Relaxed structures: F-43m BN(110) on Pm-3m LaAlO3(110)

6 cells of BN(110) on 3 of LaAlO3(110), with [1-11] along [1-11]; the film is strained by +4.5% and +4.5% in the plane and −0.9% along its normal. The learned potential PET-MAD placed the film on the substrate, for up to three pairs of terminations. DFT then relaxed up to 6 Å on each side of the interface, with the rest of the substrate held and the rest of the film rigid, and the same atoms of each slab alone.

The interface (21 Al, 66 B, 21 La, 66 N and 63 O atoms), relaxed in r2SCAN+rVV10:
237
Lattice="3.7748 5.3384 0 -7.5497 5.3384 0 0 0 46.08" pbc="T T F"
O -5.662 4.324 7.001
O -1.887 4.324 7.001
O 1.888 4.324 7.001
O 0.001 2.528 7.902
O -3.774 7.867 7.902
O 0.001 7.867 7.902
La -3.774 5.275 7.966
La 0.001 5.275 7.966
La -3.774 10.614 7.966
Al -1.886 2.825 8.075
Al 1.889 2.824 8.075
Al -1.886 8.163 8.075
O -5.661 6.617 9.21
O -1.886 6.617 9.21
O 1.889 6.617 9.21
O -1.887 3.895 9.527
O 1.887 3.895 9.527
O -1.887 9.234 9.527
O 0 0.019 10.686
La -0.002 2.647 10.711
Al -5.661 5.342 10.685
Al -1.886 5.342 10.685
Al 1.888 5.342 10.685
O -3.774 5.357 10.686
O 0 5.357 10.686
La -3.777 7.986 10.711
La -0.002 7.985 10.711
O -1.887 1.38 11.979
O -5.662 6.718 11.979
O -1.887 6.718 11.979
O -5.66 4.064 12.094
O -1.885 4.064 12.094
O 1.889 4.064 12.094
La 0 0 13.361
O -3.775 2.669 13.361
Al -1.887 2.669 13.361
O 0 2.669 13.361
Al 1.887 2.669 13.361
La -3.775 5.338 13.361
La 0 5.338 13.361
O -3.775 8.008 13.361
Al -1.887 8.008 13.361
O -1.887 1.335 14.696
O -5.662 4.004 14.696
O -1.887 4.004 14.696
O 1.887 4.004 14.696
O -5.662 6.673 14.696
O -1.887 6.673 14.696
O 0 0 16.031
La -3.775 2.669 16.031
La 0 2.669 16.031
Al -5.662 5.338 16.031
O -3.775 5.338 16.031
Al -1.887 5.338 16.031
O 0 5.338 16.031
Al 1.887 5.338 16.031
La -3.775 8.008 16.031
O -1.887 1.335 17.365
O -5.662 4.004 17.365
O -1.887 4.004 17.365
O 1.887 4.004 17.365
O -5.662 6.673 17.365
O -1.887 6.673 17.365
La 0 0 18.7
O -3.775 2.669 18.7
Al -1.887 2.669 18.7
O 0 2.669 18.7
Al 1.887 2.669 18.7
La -3.775 5.338 18.7
La 0 5.338 18.7
O -3.775 8.008 18.7
Al -1.887 8.008 18.7
O -1.893 4.007 20
O 1.927 4.062 19.976
O -1.888 6.683 20.015
O -1.862 1.36 20.084
O -5.683 6.726 20.142
O -1.92 9.346 20.078
La 0.009 2.703 21.305
O -3.771 5.327 21.273
Al -1.907 5.337 21.329
O -0.026 5.352 21.279
La -0.027 8.007 21.34
Al 1.86 5.322 21.372
La -3.784 7.992 21.395
Al -5.613 5.337 21.478
O -7.515 5.367 21.508
O 1.818 3.91 22.553
O -1.929 3.977 22.642
O -1.934 6.651 22.678
O -5.516 3.996 22.808
O 1.774 6.521 22.831
O -5.418 6.51 23.053
O 0.047 2.366 23.671
Al -1.817 2.638 23.865
O -3.777 8.299 23.867
Al 1.853 2.786 23.997
La 3.704 5.327 24.023
Al -1.943 7.949 23.967
La -0.13 5.419 24.117
O 0.042 7.969 24.109
La -3.652 5.163 24.249
O -1.348 3.644 25.164
O 1.645 4.202 25.169
O -2.183 6.756 25.271
N 0.997 1.583 26.534
B -1.341 4.069 26.51
B 1.308 4.831 26.505
N 2.3 6.106 26.516
B -2.524 7.461 26.526
N -1.56 8.797 26.5
N -2.929 4.379 26.619
N -0.244 5.242 26.56
N -4.088 7.792 26.576
B -0.045 0.56 26.841
B -3.868 3.252 26.774
B -5.086 6.767 26.826
B -1.866 1.735 27.704
B 0.611 2.643 27.728
N -0.943 3.043 27.722
N 1.596 3.896 27.746
B -5.671 4.361 27.737
B -0.598 6.134 27.724
N 0.329 7.485 27.72
B -4.413 8.78 27.733
N -3.45 10.109 27.738
B -3.155 5.286 27.795
N -4.73 5.683 27.788
N -2.18 6.578 27.78
N 0.934 1.716 29.044
B -1.245 3.929 29.029
B 1.26 4.81 29.028
N -0.3 5.264 29.047
N 2.205 6.16 29.035
B -2.502 7.47 29.036
N -1.572 8.822 29.039
B -0.013 0.383 29.076
B -3.765 3.05 29.062
N -2.827 4.381 29.066
B -5.04 6.611 29.079
N -4.089 7.932 29.057
B -1.881 1.699 30.306
B 0.635 2.589 30.306
N -0.94 3.039 30.306
N 1.577 3.929 30.306
B -5.656 4.368 30.306
B -3.14 5.258 30.306
N -4.715 5.708 30.306
B -0.623 6.148 30.306
N -2.198 6.598 30.306
N 0.318 7.488 30.306
B -4.398 8.817 30.306
N -3.456 10.157 30.306
B 0.006 0.364 31.571
N 0.948 1.705 31.571
B -3.769 3.034 31.571
B -1.252 3.923 31.571
N -2.827 4.374 31.571
B 1.264 4.813 31.571
N -0.311 5.264 31.571
N 2.206 6.153 31.571
B -5.027 6.593 31.571
B -2.51 7.482 31.571
N -4.086 7.933 31.571
N -1.569 8.822 31.571
B -1.881 1.699 32.837
B 0.635 2.589 32.837
N -0.94 3.039 32.837
N 1.577 3.929 32.837
B -5.656 4.368 32.837
B -3.14 5.258 32.837
N -4.715 5.708 32.837
B -0.623 6.148 32.837
N -2.198 6.598 32.837
N 0.318 7.488 32.837
B -4.398 8.817 32.837
N -3.456 10.157 32.837
B 0.006 0.364 34.103
N 0.948 1.705 34.103
B -3.769 3.034 34.103
B -1.252 3.923 34.103
N -2.827 4.374 34.103
B 1.264 4.813 34.103
N -0.311 5.264 34.103
N 2.206 6.153 34.103
B -5.027 6.593 34.103
B -2.51 7.482 34.103
N -4.086 7.933 34.103
N -1.569 8.822 34.103
B -1.881 1.699 35.368
B 0.635 2.589 35.368
N -0.94 3.039 35.368
N 1.577 3.929 35.368
B -5.656 4.368 35.368
B -3.14 5.258 35.368
N -4.715 5.708 35.368
B -0.623 6.148 35.368
N -2.198 6.598 35.368
N 0.318 7.488 35.368
B -4.398 8.817 35.368
N -3.456 10.157 35.368
B 0.002 0.373 36.61
N 0.947 1.707 36.621
B -3.773 3.042 36.61
B -1.256 3.932 36.61
N -2.828 4.377 36.621
B 1.26 4.821 36.61
N -0.312 5.266 36.621
N 2.205 6.156 36.621
B -5.031 6.601 36.61
B -2.514 7.491 36.61
N -4.086 7.936 36.621
N -1.57 8.825 36.621
N -0.928 3.006 37.945
N 1.589 3.896 37.945
N -4.703 5.675 37.945
N -2.186 6.565 37.945
N 0.33 7.455 37.945
N -3.445 10.124 37.945
B -1.883 1.704 37.955
B 0.634 2.593 37.955
B -5.658 4.373 37.955
B -3.141 5.263 37.955
B -0.625 6.152 37.955
B -4.399 8.822 37.955
B -0.061 0.553 38.908
B -3.836 3.222 38.908
B -1.32 4.112 38.908
B 1.197 5.002 38.908
B -5.095 6.781 38.908
B -2.578 7.671 38.908
N 0.979 1.614 39.104
N -2.796 4.283 39.104
N -0.279 5.173 39.104
N 2.237 6.062 39.104
N -4.054 7.842 39.104
N -1.538 8.732 39.104

The strained slab of F-43m BN(110) alone (66 B and 66 N atoms), relaxed in r2SCAN+rVV10:
132
Lattice="3.7748 5.3384 0 -7.5497 5.3384 0 0 0 25.6" pbc="T T F"
N 0.984 1.632 6.53
N -2.79 4.304 6.533
N -0.274 5.191 6.532
N 2.241 6.078 6.528
N -4.051 7.862 6.534
N -1.529 8.751 6.532
B -0.056 0.566 6.718
B -3.826 3.236 6.72
B -1.312 4.124 6.722
B 1.204 5.013 6.722
B -5.089 6.797 6.722
B -2.571 7.687 6.721
B -1.878 1.717 7.681
B 0.634 2.614 7.678
N -0.928 3.023 7.696
N 1.594 3.913 7.694
B -5.651 4.398 7.678
B -3.134 5.285 7.683
N -4.694 5.699 7.694
B -0.618 6.171 7.683
N -2.178 6.587 7.694
N 0.336 7.474 7.693
B -4.394 8.845 7.683
N -3.437 10.145 7.693
B 0.008 0.388 9.026
N 0.949 1.726 9.02
B -3.767 3.058 9.027
B -1.25 3.949 9.028
N -2.824 4.393 9.022
B 1.268 4.836 9.027
N -0.304 5.282 9.023
N 2.211 6.171 9.025
B -5.027 6.617 9.029
B -2.506 7.508 9.027
N -4.08 7.951 9.021
N -1.565 8.846 9.019
B -1.874 1.712 10.274
B 0.642 2.602 10.274
N -0.933 3.052 10.274
N 1.584 3.942 10.274
B -5.649 4.381 10.274
B -3.132 5.271 10.274
N -4.707 5.721 10.274
B -0.616 6.161 10.274
N -2.191 6.611 10.274
N 0.326 7.501 10.274
B -4.391 8.83 10.274
N -3.449 10.17 10.274
B 0.013 0.377 11.54
N 0.955 1.718 11.54
B -3.762 3.047 11.54
B -1.245 3.936 11.54
N -2.82 4.387 11.54
B 1.272 4.826 11.54
N -0.303 5.277 11.54
N 2.213 6.166 11.54
B -5.02 6.606 11.54
B -2.503 7.495 11.54
N -4.078 7.946 11.54
N -1.562 8.835 11.54
B -1.874 1.712 12.806
B 0.642 2.602 12.806
N -0.933 3.052 12.805
N 1.584 3.942 12.805
B -5.649 4.381 12.806
B -3.132 5.271 12.806
N -4.707 5.721 12.805
B -0.616 6.161 12.806
N -2.191 6.611 12.805
N 0.326 7.501 12.805
B -4.391 8.83 12.806
N -3.449 10.17 12.805
B 0.013 0.377 14.071
N 0.955 1.718 14.071
B -3.762 3.047 14.071
B -1.245 3.936 14.071
N -2.82 4.387 14.071
B 1.272 4.826 14.071
N -0.303 5.277 14.071
N 2.213 6.166 14.071
B -5.02 6.606 14.071
B -2.503 7.495 14.071
N -4.078 7.946 14.071
N -1.562 8.835 14.071
B -1.874 1.712 15.337
B 0.642 2.602 15.337
N -0.933 3.052 15.337
N 1.584 3.942 15.337
B -5.649 4.381 15.337
B -3.132 5.271 15.337
N -4.707 5.721 15.337
B -0.616 6.161 15.337
N -2.191 6.611 15.337
N 0.326 7.501 15.337
B -4.391 8.83 15.337
N -3.449 10.17 15.337
B 0.009 0.386 16.579
N 0.954 1.72 16.59
B -3.765 3.055 16.579
B -1.249 3.945 16.579
N -2.821 4.389 16.59
B 1.268 4.834 16.579
N -0.304 5.279 16.59
N 2.212 6.169 16.59
B -5.024 6.614 16.579
B -2.507 7.504 16.579
N -4.079 7.949 16.59
N -1.563 8.838 16.59
B -1.875 1.717 17.924
B 0.641 2.606 17.924
N -0.921 3.019 17.914
N 1.596 3.909 17.914
B -5.65 4.386 17.924
B -3.134 5.276 17.924
N -4.696 5.688 17.914
B -0.617 6.165 17.924
N -2.179 6.578 17.914
N 0.338 7.468 17.914
B -4.392 8.835 17.924
N -3.437 10.137 17.914
B -0.054 0.566 18.876
B -3.829 3.235 18.876
B -1.312 4.125 18.876
B 1.204 5.015 18.876
B -5.087 6.794 18.876
B -2.571 7.684 18.876
N 0.986 1.627 19.073
N -2.789 4.296 19.073
N -0.272 5.186 19.073
N 2.244 6.075 19.073
N -4.047 7.855 19.073
N -1.53 8.745 19.073
